Relaxed surfaces of TaIr2Mg2 (I4/mmm)

Miller indices refer to the conventional cell with roughly a = 3.1 Å, c = 16.6 Å. A slab's termination, or an adsorbate's site, needn't be the most stable one. Unless it was free, the lattice is the bulk crystal's, which may come from another functional.

A (001) slab (2 Ir, 2 Mg and 1 Ta atoms), relaxed in RPBE:
5
Lattice="3.0537 0 0 0 3.0537 0 0 0 21.8099" pbc="T T F"
Mg 0 0 7.479
Ir 1.527 1.527 9.192
Ta 0 0 10.905
Ir 1.527 1.527 12.618
Mg 0 0 14.331

A (001) slab with CO added as an adsorbate (1 C, 8 Ir, 8 Mg, 1 O and 4 Ta atoms), relaxed in RPBE with the first 12 atoms held:
22
Lattice="6.1074 0 0 0 6.1074 0 0 0 21.8099" pbc="T T F"
Mg 0 0 6.229
Mg 3.054 0 6.229
Mg 0 3.054 6.229
Mg 3.054 3.054 6.229
Ir 1.527 1.527 7.942
Ir 4.581 1.527 7.942
Ir 1.527 4.581 7.942
Ir 4.581 4.581 7.942
Ta 0 0 9.655
Ta 3.054 0 9.655
Ta 0 3.054 9.655
Ta 3.054 3.054 9.655
Ir 1.519 1.534 11.369
Ir 4.588 1.534 11.369
Ir 1.519 4.573 11.369
Ir 4.588 4.573 11.369
Mg 0 0 13.077
Mg 3.054 0 13.074
Mg 0 3.054 13.116
Mg 3.054 3.054 13.077
C 0 3.034 15.38
O 0 3.021 16.534

A (001) slab with CO added as an adsorbate (1 C, 8 Ir, 8 Mg, 1 O and 4 Ta atoms), relaxed in RPBE with the first 12 atoms held:
22
Lattice="6.1074 0 0 0 6.1074 0 0 0 21.8099" pbc="T T F"
Mg 0 0 6.229
Mg 3.054 0 6.229
Mg 0 3.054 6.229
Mg 3.054 3.054 6.229
Ir 1.527 1.527 7.942
Ir 4.581 1.527 7.942
Ir 1.527 4.581 7.942
Ir 4.581 4.581 7.942
Ta 0 0 9.655
Ta 3.054 0 9.655
Ta 0 3.054 9.655
Ta 3.054 3.054 9.655
Ir 1.513 4.581 11.348
Ir 4.594 4.581 11.347
Ir 1.519 1.527 11.378
Ir 4.588 1.527 11.378
Mg 0 3.076 13.124
Mg 3.054 3.062 13.06
Mg 0 6.085 13.124
Mg 3.054 6.099 13.06
C 6.088 4.581 15.191
O 6.071 4.581 16.353
